Relaxed point defects in PSeSClZn4 (I-4)

Each is one defect in a periodic cell, named by the atoms that it adds and removes. Nearby atoms may have rearranged, and its site needn't be the most stable one. Unless it was free, the lattice is the bulk crystal's, which may come from another functional.

Zn in place of one Cl atom (Cl5P6S6Se6Zn25, charge -3), loosely relaxed in r2SCAN:
48
Lattice="2.8097 -8.4291 -5.4507 2.8097 8.4291 -5.4507 8.4291 -2.8097 5.4507" pbc="T T T"
P 5.645 -0.037 -10.837
S 5.494 -2.868 -8.095
S 5.572 2.815 -8.101
Zn 4.16 -4.049 -6.611
Zn 6.839 -1.731 -6.617
Zn 4.341 1.676 -6.478
P 8.497 -2.752 -5.467
P 8.496 2.671 -5.485
Se 5.525 -5.637 -5.368
Se 5.672 -0.04 -5.417
P 2.861 2.879 -5.271
Se 5.607 5.548 -5.318
Zn 7.223 -4.248 -4.317
Zn 12.823 -4.342 -4.191
Zn 9.743 -1.367 -4.207
Zn 4.012 -1.347 -4.213
Zn 4.001 -6.998 -4.081
Zn 7.309 1.326 -3.962
Zn 3.867 3.6 -3.246
Cl 5.684 -8.367 -2.757
S 8.483 -5.592 -2.835
S 2.658 -0.124 -2.763
Cl 11.279 -2.868 -2.672
Cl 5.602 -2.801 -2.742
S 8.695 -0.079 -2.669
Zn 5.976 2.652 -2.697
Cl 11.241 2.766 -2.693
Zn 4.073 1.491 -1.755
Zn 6.735 4.644 -1.812
Zn 7.148 -6.838 -1.375
Zn 9.926 -10.027 -1.304
Zn 9.782 -4.376 -1.315
Zn 7.085 -1.068 -1.339
Zn 4.133 -4.46 -1.098
Zn 1.514 -1.3 -1.138
Zn 9.839 1.248 -1.12
P 5.493 0.183 -0.292
Se 8.43 2.955 -0.153
Se 8.351 -2.8 -0.085
Se 8.508 -8.443 -0.046
P 11.14 -5.606 0.045
Zn 6.75 1.633 0.921
Zn 4.469 -1.373 1.018
Zn 6.701 -4.13 1.17
Zn 10.016 -1.531 1.172
Zn 9.966 -7.05 1.351
S 5.727 -2.596 2.605
Cl 8.468 -0.007 2.722

Zn in place of one Cl atom (Cl5P6S6Se6Zn25, charge +2, atomic moments summing to 0.5 μB), relaxed in r2SCAN:
48
Lattice="2.8097 -8.4291 -5.4507 2.8097 8.4291 -5.4507 8.4291 -2.8097 5.4507" pbc="T T T"
S 5.609 -2.751 -8.154
Cl 8.421 -0.008 -8.157
S 5.623 2.795 -8.174
Zn 7.109 -1.614 -6.802
Zn 4.242 1.547 -6.825
Zn 4.27 -4.005 -6.698
Se 5.628 -5.596 -5.444
P 2.807 -2.821 -5.443
P 8.439 -2.804 -5.413
Se 5.607 -0.009 -5.38
P 2.832 2.753 -5.419
P 8.428 2.828 -5.42
Zn 7.437 1.191 -4.255
Zn 3.894 4.477 -4.307
Zn 4.033 -6.963 -4.202
Zn 7.242 -4.283 -4.179
Zn 12.843 -4.202 -4.173
Zn 9.689 -1.357 -4.178
Zn 4.036 -1.475 -4.112
Zn 4.435 1.767 -3.818
S 8.436 -5.605 -2.707
Cl 5.618 -2.803 -2.699
Cl 11.267 -2.789 -2.7
S 2.779 0.006 -2.747
S 8.52 -0.033 -2.653
Cl 11.242 2.793 -2.675
Zn 9.85 -9.954 -1.3
Zn 4.144 -4.446 -1.252
Zn 7.066 -1.243 -1.265
Zn 9.837 1.319 -1.284
Zn 7.114 -6.795 -1.215
Zn 9.783 -4.42 -1.231
Zn 1.417 -1.247 -1.214
Zn 4.08 1.152 -1.159
Zn 7.312 4.628 -1.076
P 11.24 -11.205 -0.008
Se 8.443 -8.432 -0.001
Se 2.836 -2.806 0.001
Se 8.404 -2.838 -0.001
P 5.641 0.009 -0.017
Se 8.463 2.816 0.036
Zn 10.052 -7.112 1.242
Zn 6.79 1.505 1.243
Zn 6.817 -4.15 1.3
Zn 4.399 -1.401 1.282
Zn 9.865 -1.436 1.284
S 5.657 -2.735 2.722
Cl 8.472 0.021 2.71

Zn in place of one Cl atom (Cl5P6S6Se6Zn25, charge -2, atomic moments summing to 0.5 μB), relaxed in r2SCAN:
48
Lattice="2.8097 -8.4291 -5.4507 2.8097 8.4291 -5.4507 8.4291 -2.8097 5.4507" pbc="T T T"
P 5.653 -0.03 -10.844
S 5.556 -2.893 -8.076
S 5.557 2.822 -8.104
Zn 4.147 -4.024 -6.613
Zn 6.914 -1.726 -6.608
Zn 4.319 1.593 -6.55
P 8.554 -2.838 -5.517
Se 5.699 -0.03 -5.395
P 2.814 2.803 -5.365
Se 5.497 -5.596 -5.319
Se 5.601 5.528 -5.279
Zn 7.249 -4.25 -4.289
Zn 9.718 -1.387 -4.234
Zn 4.01 -1.324 -4.196
Zn 3.986 -6.999 -4.062
Zn 12.905 -4.337 -4.144
Zn 7.339 1.464 -4.045
Zn 3.695 3.476 -3.338
Cl 5.678 -8.373 -2.751
S 8.473 -5.599 -2.806
Cl 5.639 -2.758 -2.779
Cl 11.275 -2.852 -2.687
S 2.657 -0.099 -2.735
S 8.614 -0.028 -2.75
Cl 11.214 2.774 -2.695
Zn 5.892 2.685 -2.635
Zn 3.961 1.55 -1.635
Zn 7.103 4.433 -1.579
Zn 7.13 -6.861 -1.37
Zn 7.043 -1.05 -1.385
Zn 9.926 -10.013 -1.302
Zn 9.775 -4.366 -1.313
Zn 9.823 1.222 -1.192
Zn 4.111 -4.412 -1.147
Zn 1.515 -1.321 -1.125
P 5.484 0.222 -0.307
P 5.694 -5.668 -0.094
Se 8.335 -2.761 -0.138
Se 8.494 -8.439 -0.045
Se 8.499 2.898 -0.039
P 11.14 -5.577 0.05
Zn 4.456 -1.364 1.006
Zn 6.732 1.615 0.982
Zn 6.738 -4.089 1.144
Zn 9.985 -1.561 1.169
Zn 9.965 -7.044 1.338
S 5.729 -2.609 2.604
Cl 8.453 -0.004 2.712

Zn in place of one S atom (Cl6P6S5Se6Zn25, charge +2), relaxed in r2SCAN:
48
Lattice="2.8097 -8.4291 -5.4507 2.8097 8.4291 -5.4507 8.4291 -2.8097 5.4507" pbc="T T T"
Zn 4.874 1.804 -9.185
S 5.553 -2.863 -8.156
Cl 8.474 -0.028 -8.141
Zn 4.262 1.683 -6.826
Zn 4.188 -4.102 -6.717
Zn 6.805 -1.683 -6.611
Se 5.681 -5.623 -5.475
P 8.385 -2.815 -5.466
Se 5.543 0.049 -5.495
P 2.822 -2.892 -5.353
P 13.974 -2.782 -5.372
Se 11.164 -0.038 -5.449
P 8.4 2.791 -5.441
Se 5.558 5.677 -5.399
Zn 4.559 -7.388 -4.427
Zn 7.289 -4.308 -4.171
Zn 9.522 -1.364 -4.163
Zn 3.954 -1.297 -4.201
Zn 7.128 1.37 -4.183
Zn 3.987 4.23 -4.159
Zn 12.762 -4.328 -4.126
Cl 5.604 2.817 -2.753
S 8.452 -5.651 -2.706
Cl 11.131 -2.941 -2.721
Cl 5.623 -2.778 -2.716
S 2.778 0.037 -2.713
S 8.387 0.036 -2.734
Cl 11.243 2.852 -2.665
Zn 9.817 -9.95 -1.348
Zn 7.056 -6.771 -1.287
Zn 1.444 -1.174 -1.274
Zn 4.25 1.215 -1.328
Zn 7.067 4.44 -1.257
Zn 9.801 -4.483 -1.206
Zn 7.123 -1.199 -1.235
Zn 9.71 1.186 -1.221
Zn 4.501 -3.969 -1.006
P 11.25 0.019 -0.051
Se 8.443 -2.845 -0.004
P 5.627 -0.017 -0.009
Se 8.4 2.819 -0.015
Zn 10.07 -1.483 1.178
Zn 6.815 1.455 1.236
Zn 9.748 -6.915 1.261
Zn 6.839 -4.171 1.254
Zn 4.457 -1.458 1.287
S 5.649 -2.821 2.737
Cl 8.412 -0.016 2.75

Zn in place of one S atom (Cl6P6S5Se6Zn25, charge +4), relaxed in r2SCAN:
48
Lattice="2.8097 -8.4291 -5.4507 2.8097 8.4291 -5.4507 8.4291 -2.8097 5.4507" pbc="T T T"
S 5.658 -2.933 -8.129
Zn 4.207 -4.074 -6.684
Zn 6.907 -1.741 -6.64
Zn 3.987 1.21 -6.281
Se 5.687 -5.544 -5.408
P 2.878 -2.793 -5.361
P 8.482 -2.828 -5.449
Se 5.69 -0.073 -5.359
Se 11.23 -0.005 -5.394
P 8.413 2.803 -5.421
P 2.84 2.892 -5.449
Se 5.583 5.691 -5.377
P 2.825 8.421 -5.439
Zn 4.532 -7.32 -4.45
Zn 12.306 -1.834 -4.352
Zn 13.054 -4.599 -4.308
Zn 9.29 -1.113 -4.289
Zn 7.332 -4.254 -4.128
Zn 4.018 -1.32 -4.061
Zn 7.102 1.485 -4.111
Zn 4.141 4.168 -4.093
Cl 5.648 -8.409 -2.688
S 8.494 -5.637 -2.692
Cl 5.647 -2.765 -2.698
S 2.786 0.087 -2.69
S 8.338 0.119 -2.693
Cl 5.656 2.861 -2.69
Cl 11.363 -2.879 -2.589
Zn 6.856 -6.656 -1.518
Zn 1.511 -1.295 -1.392
Zn 7.07 -1.18 -1.252
Zn 4.206 1.268 -1.257
Zn 9.73 1.169 -1.234
Zn 7.18 4.471 -1.248
Zn 9.696 -4.5 -1.085
Zn 4.525 -3.942 -0.973
Se 8.448 -2.758 -0.002
P 5.622 0.028 -0.005
Se 8.443 2.81 -0.008
Zn 9.636 -6.653 1.094
Zn 6.844 -4.106 1.208
Zn 10.043 -1.403 1.24
Zn 6.828 1.473 1.228
Zn 4.459 -1.405 1.277
S 5.673 -2.772 2.707
Cl 8.405 -5.526 2.774
Cl 8.465 0.033 2.752
Zn 7.171 -1.538 3.905

Zn in place of one S atom (Cl6P6S5Se6Zn25, charge -2), loosely relaxed in r2SCAN:
48
Lattice="2.8097 -8.4291 -5.4507 2.8097 8.4291 -5.4507 8.4291 -2.8097 5.4507" pbc="T T T"
Zn 4.882 2.538 -8.286
S 5.599 -2.586 -8.211
Cl 8.474 -0.221 -8.239
Zn 4.299 -3.853 -6.803
Zn 7.013 -1.522 -6.694
Zn 4.456 1.711 -6.183
Se 5.718 -5.495 -5.713
P 8.442 -2.807 -5.483
P 8.369 2.719 -5.444
P 2.833 -8.153 -5.336
Se 5.644 -0.147 -5.167
P 2.729 2.827 -5.184
Zn 3.942 4.495 -4.253
Zn 3.98 -6.326 -4.229
Zn 7.182 -4.2 -4.219
Zn 12.774 -4.034 -4.204
Zn 9.679 -1.354 -4.236
Zn 3.954 -1.505 -4.062
Zn 7.316 1.248 -4.087
S 8.349 -5.616 -2.779
Cl 11.087 -2.836 -2.78
S 8.402 5.539 -2.797
Cl 5.722 -2.832 -2.721
S 2.755 -0.068 -2.653
Cl 5.743 2.745 -2.699
Cl 11.094 2.845 -2.669
S 8.554 -0.066 -2.641
Zn 4.238 -5.746 -1.833
Zn 6.957 -6.877 -1.371
Zn 9.738 -4.343 -1.361
Zn 9.738 -10.107 -1.345
Zn 7.065 -1.249 -1.276
Zn 4.216 1.178 -1.325
Zn 7.068 4.372 -1.281
Zn 9.913 1.227 -1.227
Zn 1.495 -1.117 -0.954
Se 8.298 -8.494 -0.275
Se 2.825 -2.94 -0.156
P 11.189 -5.552 -0.116
Se 8.405 -2.841 0.035
P 5.603 -0.041 -0.003
Se 8.468 2.833 0.027
Zn 10.109 -7.275 0.866
Zn 6.825 -4.274 1.239
Zn 4.323 -1.556 1.173
Zn 6.803 1.474 1.225
Zn 9.939 -1.487 1.402
Cl 8.324 0.046 2.714

Zn in place of one S atom (Cl6P6S5Se6Zn25, charge -4), loosely relaxed in r2SCAN:
48
Lattice="2.8097 -8.4291 -5.4507 2.8097 8.4291 -5.4507 8.4291 -2.8097 5.4507" pbc="T T T"
Zn 4.634 1.884 -8.636
S 5.535 -2.573 -8.155
Cl 8.516 -0.2 -8.194
Zn 4.302 -3.896 -6.688
Zn 6.968 -1.473 -6.684
Zn 4.567 2.002 -6.29
Se 5.707 -5.583 -5.641
P 2.884 -8.307 -5.505
P 8.42 -2.796 -5.522
Se 5.637 5.543 -5.491
Se 5.672 -0.042 -5.192
P 2.734 2.875 -5.206
Zn 9.682 -1.318 -4.319
Zn 7.214 -4.228 -4.224
Zn 12.772 -4.013 -4.211
Zn 3.983 -1.378 -4.219
Zn 7.415 1.342 -4.184
Zn 3.888 4.563 -4.226
Zn 4.062 -6.704 -4.077
Zn 2.337 -4.252 -3.642
S 8.323 -5.679 -2.772
Cl 10.891 -3.061 -2.838
Cl 5.838 -2.821 -2.744
S 2.804 -0.04 -2.71
S 8.554 -0.024 -2.689
Cl 5.756 2.778 -2.687
Cl 11.013 2.856 -2.68
Zn 3.734 -5.476 -1.938
Zn 4.248 1.209 -1.36
Zn 9.723 -10.034 -1.283
Zn 9.696 -4.505 -1.295
Zn 7.098 -1.271 -1.34
Zn 7.084 4.422 -1.314
Zn 6.954 -6.905 -1.233
Zn 1.433 -1.295 -1.192
Zn 9.889 1.237 -1.245
P 5.446 -5.572 -0.179
Se 8.439 -8.386 -0.075
P 5.646 -0.041 -0.057
P 11.179 -5.632 0
Se 8.416 -2.857 0.026
Se 8.433 2.838 0.001
Zn 6.714 -4.274 1.186
Zn 4.328 -1.477 1.186
Zn 6.802 1.461 1.224
Zn 9.983 -1.509 1.324
S 5.611 -2.807 2.657
Cl 8.33 0.081 2.72

Zn in place of one S atom (Cl6P6S5Se6Zn25, charge +1, atomic moments summing to 0.5 μB), relaxed in r2SCAN:
48
Lattice="2.8097 -8.4291 -5.4507 2.8097 8.4291 -5.4507 8.4291 -2.8097 5.4507" pbc="T T T"
Zn 5.108 1.998 -8.75
S 5.59 -2.809 -8.199
Zn 4.208 -4.012 -6.76
Zn 6.84 -1.667 -6.633
Zn 4.244 1.427 -6.612
Se 5.688 -5.565 -5.554
P 8.417 -2.804 -5.486
Se 11.14 0.015 -5.502
P 2.821 2.773 -5.453
P 13.936 -2.752 -5.385
P 8.39 2.773 -5.445
Se 5.532 5.669 -5.436
Se 5.602 -0.078 -5.294
Zn 4.446 -7.239 -4.507
Zn 7.28 -4.279 -4.204
Zn 9.569 -1.339 -4.2
Zn 3.998 4.222 -4.177
Zn 12.746 -4.263 -4.128
Zn 3.928 -1.369 -4.12
Zn 7.179 1.359 -4.134
Cl 5.602 -8.401 -2.779
Cl 11.054 -2.929 -2.773
S 8.403 -5.642 -2.74
Cl 5.594 -2.847 -2.705
S 2.731 -0.006 -2.683
S 8.444 0.023 -2.709
Cl 5.625 2.806 -2.739
Zn 9.746 -9.946 -1.302
Zn 7.022 -6.794 -1.318
Zn 9.731 -4.409 -1.287
Zn 1.307 -1.206 -1.28
Zn 4.206 1.199 -1.336
Zn 9.826 1.205 -1.258
Zn 7.125 -1.172 -1.229
Zn 7.112 4.431 -1.243
Zn 4.421 -4.052 -1.023
P 11.232 -5.575 -0.045
Se 8.403 -2.828 0.011
P 5.606 -0.005 -0.016
Se 8.435 2.789 -0.015
Zn 10.13 -7.166 1.071
Zn 10.018 -1.474 1.248
Zn 6.818 1.458 1.237
Zn 6.85 -4.218 1.281
Zn 4.411 -1.454 1.261
S 5.627 -2.812 2.707
Cl 8.394 0.008 2.731
Cl 8.425 -5.576 2.751

Zn in place of one S atom (Cl6P6S5Se6Zn25, charge +3, atomic moments summing to 0.5 μB), relaxed in r2SCAN:
48
Lattice="2.8097 -8.4291 -5.4507 2.8097 8.4291 -5.4507 8.4291 -2.8097 5.4507" pbc="T T T"
S 5.574 -2.94 -8.168
Cl 8.49 -0.005 -8.111
Zn 4.182 -4.134 -6.711
Zn 4.133 1.393 -6.676
Zn 6.833 -1.769 -6.649
P 8.413 -2.852 -5.467
Se 5.624 -0.025 -5.472
Se 5.665 -5.605 -5.416
P 2.868 -2.839 -5.37
Se 11.222 -0.038 -5.377
P 8.409 2.819 -5.428
Se 5.571 5.692 -5.384
P 13.975 -2.805 -5.343
Zn 4.519 -7.357 -4.38
Zn 12.811 -4.44 -4.162
Zn 9.411 -1.281 -4.228
Zn 7.107 1.433 -4.172
Zn 4.058 4.187 -4.163
Zn 7.312 -4.314 -4.143
Zn 4.003 -1.3 -4.141
Zn 12.965 -1.2 -3.847
S 8.489 -5.659 -2.689
Cl 11.212 -2.963 -2.737
Cl 5.638 -2.765 -2.716
S 2.795 0.079 -2.718
S 8.356 0.07 -2.747
Cl 5.608 2.827 -2.743
Zn 9.868 -9.972 -1.381
Zn 7.005 -6.725 -1.343
Zn 1.515 -1.151 -1.271
Zn 9.717 1.182 -1.267
Zn 4.223 1.251 -1.284
Zn 9.794 -4.465 -1.185
Zn 7.105 -1.182 -1.25
Zn 7.12 4.438 -1.245
Zn 4.505 -3.946 -1.004
P 11.276 0.038 -0.098
Se 8.45 -2.809 -0.023
P 5.619 -0.006 -0.012
Se 8.41 2.781 -0.028
Zn 9.645 -6.687 1.15
Zn 6.848 -4.118 1.249
Zn 10.079 -1.459 1.158
Zn 6.818 1.442 1.235
Zn 4.453 -1.424 1.302
S 5.655 -2.791 2.741
Cl 8.421 -5.493 2.801
Cl 8.428 -0.025 2.75

Zn in place of one S atom (Cl6P6S5Se6Zn25, charge -1, atomic moments summing to 0.5 μB), relaxed in r2SCAN:
48
Lattice="2.8097 -8.4291 -5.4507 2.8097 8.4291 -5.4507 8.4291 -2.8097 5.4507" pbc="T T T"
Zn 5.14 2.082 -8.731
S 5.51 -2.696 -8.16
Cl 8.507 -0.17 -8.236
Zn 4.213 -3.992 -6.691
Zn 6.888 -1.59 -6.657
Zn 4.265 1.693 -6.581
Se 5.839 -5.537 -5.719
P 8.436 -2.796 -5.524
P 8.268 2.791 -5.497
Se 5.528 -0.066 -5.316
P 2.75 2.837 -5.324
P 2.765 -8.062 -5.147
Zn 9.587 -1.322 -4.253
Zn 3.898 4.483 -4.262
Zn 7.232 -4.178 -4.193
Zn 7.209 1.285 -4.167
Zn 4.563 -6.701 -4.095
Zn 12.749 -4.093 -4.122
Zn 3.943 -1.449 -4.074
Cl 5.74 -2.809 -2.757
Cl 11.038 2.722 -2.79
S 8.375 -5.618 -2.749
Cl 11.009 -2.927 -2.732
S 8.446 -0.031 -2.705
Cl 5.752 2.761 -2.728
S 2.756 -0.005 -2.629
Zn 4.256 -5.525 -1.971
Zn 4.347 1.195 -1.407
Zn 9.792 -9.977 -1.299
Zn 6.973 -6.802 -1.294
Zn 9.768 -4.45 -1.257
Zn 7.081 -1.285 -1.286
Zn 9.805 1.208 -1.264
Zn 7.108 4.422 -1.296
Zn 1.611 -0.864 -0.75
Se 8.303 -8.426 -0.149
Se 2.764 -2.835 -0.097
Se 8.428 -2.854 0.036
P 5.641 -0.058 -0.013
Se 8.453 2.853 0.011
P 11.163 -5.683 0.074
Zn 6.77 -4.221 1.174
Zn 4.382 -1.557 1.194
Zn 6.783 1.492 1.2
Zn 9.825 -7.103 1.284
Zn 9.996 -1.477 1.334
S 5.681 -2.829 2.697
Cl 8.386 0.018 2.756

Zn in place of one S atom (Cl6P6S5Se6Zn25, charge -3, atomic moments summing to 0.5 μB), loosely relaxed in r2SCAN:
48
Lattice="2.8097 -8.4291 -5.4507 2.8097 8.4291 -5.4507 8.4291 -2.8097 5.4507" pbc="T T T"
Zn 4.624 2.316 -8.773
Cl 8.52 -0.166 -8.158
S 5.53 -2.662 -8.138
Zn 6.97 -1.521 -6.703
Zn 4.294 -3.955 -6.642
Zn 4.419 1.929 -6.468
Se 5.701 -5.634 -5.601
P 2.862 -8.377 -5.463
P 8.412 -2.83 -5.514
Se 5.64 0.02 -5.351
Se 5.627 5.533 -5.442
P 2.705 2.843 -5.249
Zn 9.661 -1.368 -4.289
Zn 3.98 -1.306 -4.307
Zn 7.212 -4.266 -4.206
Zn 12.773 -4.141 -4.22
Zn 7.338 1.344 -4.187
Zn 3.871 4.498 -4.23
Zn 4.045 -6.811 -4.09
Zn 2.591 -3.794 -3.329
Cl 11.002 -3.009 -2.817
Cl 5.858 -2.746 -2.806
S 8.365 -5.682 -2.733
S 2.786 -0.05 -2.721
S 8.513 -0.021 -2.727
Cl 5.75 2.73 -2.699
Cl 10.954 2.858 -2.725
Zn 3.833 -5.439 -2.014
Zn 9.757 -10.066 -1.279
Zn 9.738 -4.445 -1.299
Zn 7.094 -1.257 -1.336
Zn 4.233 1.177 -1.348
Zn 9.853 1.231 -1.274
Zn 7.075 4.387 -1.307
Zn 7.071 -6.913 -1.158
Zn 1.466 -1.293 -1.166
P 5.436 -5.634 -0.222
P 11.173 -5.636 -0.006
Se 8.391 -2.863 0.015
P 5.626 -0.067 -0.04
Se 8.407 2.798 0.005
Se 8.53 -8.455 0.068
Zn 6.649 -4.237 1.128
Zn 4.324 -1.486 1.227
Zn 6.773 1.44 1.224
Zn 9.932 -1.496 1.343
S 5.606 -2.825 2.685
Cl 8.325 0.002 2.73

Zn in place of one Se atom (Cl6P6S6Se5Zn25, charge +4), relaxed in r2SCAN:
48
Lattice="2.8097 -8.4291 -5.4507 2.8097 8.4291 -5.4507 8.4291 -2.8097 5.4507" pbc="T T T"
S 5.54 -2.744 -8.156
Cl 8.355 0.001 -8.164
Zn 7.342 -1.833 -7.073
Zn 3.813 -1.584 -7.131
Zn 4.055 2.097 -7.024
Zn 4.242 -4.364 -6.728
P 2.882 -2.862 -5.511
P 8.364 2.795 -5.481
Se 5.705 -5.668 -5.419
P 8.401 -2.739 -5.345
P 2.806 2.81 -5.343
Zn 13.055 -4.365 -4.546
Zn 9.476 -1.044 -4.344
Zn 4.241 4.142 -4.254
Zn 4.04 -6.951 -4.206
Zn 7.198 -4.244 -4.156
Zn 3.88 -1.749 -3.79
Zn 7.43 1.762 -3.748
S 2.889 -5.458 -2.811
S 8.365 -5.644 -2.714
Cl 5.638 -2.788 -2.683
Cl 11.497 -2.58 -2.746
S 2.945 -0.017 -2.74
S 8.407 5.627 -2.685
S 8.444 0.073 -2.641
Cl 5.627 2.861 -2.649
Zn 9.799 -10.012 -1.313
Zn 6.996 -6.857 -1.282
Zn 1.517 -1.174 -1.305
Zn 4.124 -4.328 -1.188
Zn 7.147 -1.16 -1.169
Zn 4.24 1.164 -1.205
Zn 9.807 1.258 -1.159
Zn 7.138 4.54 -1.11
Zn 9.452 -4.626 -1.021
Se 8.443 -8.385 -0.07
P 0.087 0.089 -0.107
Se 8.41 2.834 0.047
Se 8.409 -2.834 0.079
Se 2.813 -2.737 0.052
P 5.677 0.001 0.065
Zn 6.712 -4.129 1.246
Zn 9.86 -7.041 1.31
Zn 10.093 -1.585 1.252
Zn 4.468 -1.448 1.288
Zn 6.846 1.46 1.326
Cl 8.493 -5.647 2.732
Cl 8.496 -0.012 2.704

Zn in place of one Se atom (Cl6P6S6Se5Zn25, charge -2), relaxed in r2SCAN:
48
Lattice="2.8097 -8.4291 -5.4507 2.8097 8.4291 -5.4507 8.4291 -2.8097 5.4507" pbc="T T T"
S 5.456 -2.855 -8.229
Zn 4.14 -4.122 -6.807
Zn 6.114 -1.18 -6.559
Zn 5.095 1.178 -6.506
Se 5.59 -5.647 -5.55
P 8.054 -2.514 -5.596
Se 11.18 -0.047 -5.463
P 3.217 2.583 -5.482
P 14.003 -2.805 -5.366
Se 5.628 5.637 -5.386
Zn 3.94 -1.577 -4.439
Zn 5.636 -0.06 -4.37
Zn 7.153 -4.175 -4.308
Zn 9.488 -1.37 -4.252
Zn 4.057 -6.952 -4.184
Zn 12.691 -4.279 -4.202
Zn 7.324 1.467 -4.216
Zn 4.03 4.23 -4.109
S 8.4 -5.589 -2.89
Cl 11.004 -2.959 -2.89
Cl 5.8 -8.259 -2.836
S 2.931 -5.571 -2.696
S 2.694 -0.135 -2.722
S 8.635 0.052 -2.659
Cl 11.31 2.762 -2.668
Cl 5.786 -3.007 -2.57
Cl 5.542 3.049 -2.546
Zn 9.738 -4.422 -1.376
Zn 7.119 -6.795 -1.339
Zn 7.169 -1.159 -1.343
Zn 4.088 1.112 -1.343
Zn 9.806 -10.02 -1.245
Zn 4.246 -4.37 -1.195
Zn 1.392 -1.222 -1.172
Zn 10.103 1.035 -1.192
Zn 6.85 4.637 -1.245
Se 8.436 2.824 -0.195
P 11.031 -5.806 -0.104
P 5.646 -0.005 -0.113
P 5.777 -5.544 0.029
Se 8.508 -2.762 -0.033
Zn 6.817 1.548 1.066
Zn 6.865 -3.999 1.248
Zn 10.204 -1.5 1.189
Zn 4.42 -1.364 1.241
Zn 9.965 -7.191 1.332
Cl 8.417 -0.078 2.614
S 5.597 -2.736 2.737

Zn in place of one Se atom (Cl6P6S6Se5Zn25, charge -4), loosely relaxed in r2SCAN:
48
Lattice="2.8097 -8.4291 -5.4507 2.8097 8.4291 -5.4507 8.4291 -2.8097 5.4507" pbc="T T T"
S 5.518 -2.938 -8.095
S 5.386 3.159 -8.042
Zn 5.949 0.183 -7.055
Zn 4.191 -4.092 -6.587
Zn 6.77 -1.68 -5.978
Zn 4.409 1.597 -5.989
Zn 4.414 -0.902 -5.497
P 8.455 -3.021 -5.386
P 13.957 -2.829 -5.365
P 2.822 -2.675 -5.444
P 8.435 2.765 -5.445
Se 5.631 5.65 -5.373
Se 11.256 -0.002 -5.342
Se 5.413 -5.763 -5.217
Zn 6.831 1.045 -4.906
Zn 9.568 -1.416 -4.213
Zn 7.147 -4.412 -4.137
Zn 12.808 -4.38 -4.125
Zn 3.959 4.321 -4.131
Zn 3.588 -7.098 -3.68
Cl 11.009 -3.008 -2.93
S 8.346 0.016 -2.881
Cl 6.171 -8.572 -2.711
S 8.447 -5.739 -2.726
Cl 5.779 -2.916 -2.669
S 2.815 0 -2.708
Cl 11.135 2.874 -2.679
S 8.466 5.544 -2.729
Cl 5.433 2.9 -2.606
Zn 9.799 -4.431 -1.366
Zn 7.116 -1.233 -1.391
Zn 9.695 1.106 -1.387
Zn 7.023 4.311 -1.352
Zn 4.221 -4.396 -1.266
Zn 9.725 -10.049 -1.207
Zn 7.064 -6.905 -1.25
Zn 4.019 1.213 -1.168
Zn 1.564 -1.018 -1.098
P 5.653 -0.032 -0.118
Se 8.407 2.735 -0.072
Se 8.474 -2.798 -0.033
P 11.114 0.112 0.067
Zn 6.867 -4.202 1.196
Zn 6.817 1.403 1.201
Zn 9.986 -6.821 1.307
Zn 4.542 -1.469 1.25
Zn 10.092 -1.491 1.291
Cl 8.288 -0.078 2.772

Zn in place of one Se atom (Cl6P6S6Se5Zn25, charge +3, atomic moments summing to 0.5 μB), relaxed in r2SCAN:
48
Lattice="2.8097 -8.4291 -5.4507 2.8097 8.4291 -5.4507 8.4291 -2.8097 5.4507" pbc="T T T"
S 5.561 -2.777 -8.214
Cl 8.371 0.012 -8.18
Zn 7.254 -1.743 -7.038
Zn 4.125 1.751 -6.949
Zn 4.266 -4.212 -6.799
Zn 4.415 -1.123 -6.473
Se 5.659 -5.626 -5.461
P 8.38 2.79 -5.486
P 8.415 -2.73 -5.402
P 2.847 2.724 -5.378
Se 5.603 5.654 -5.407
Zn 12.864 -4.29 -4.386
Zn 9.602 -1.148 -4.296
Zn 4.031 -6.952 -4.234
Zn 7.218 -4.251 -4.21
Zn 4.095 4.217 -4.224
Zn 3.837 -1.707 -3.805
Zn 7.451 1.701 -3.782
S 2.831 -5.566 -2.783
Cl 11.248 -2.794 -2.763
S 8.404 -5.596 -2.742
Cl 5.576 -2.801 -2.707
S 2.842 -0.028 -2.701
S 8.449 0.012 -2.666
Cl 5.637 2.815 -2.686
S 8.421 5.621 -2.704
Zn 9.79 -10.003 -1.304
Zn 7.066 -6.801 -1.275
Zn 4.061 -4.414 -1.182
Zn 9.654 -4.403 -1.245
Zn 1.435 -1.207 -1.245
Zn 7.097 -1.174 -1.184
Zn 4.194 1.176 -1.226
Zn 9.848 1.18 -1.198
Zn 7.104 4.479 -1.184
Se 8.48 -8.348 -0.056
P 11.307 -5.596 -0.134
Se 8.396 -2.831 0.035
P 5.636 0.009 0.048
Se 8.422 2.781 -0.031
Zn 6.745 -4.143 1.234
Zn 9.959 -6.999 1.31
Zn 10.028 -1.557 1.267
Zn 4.456 -1.471 1.269
Zn 6.838 1.472 1.285
Cl 8.497 -5.644 2.716
Cl 8.479 0.004 2.704
P 8.436 -2.755 5.408
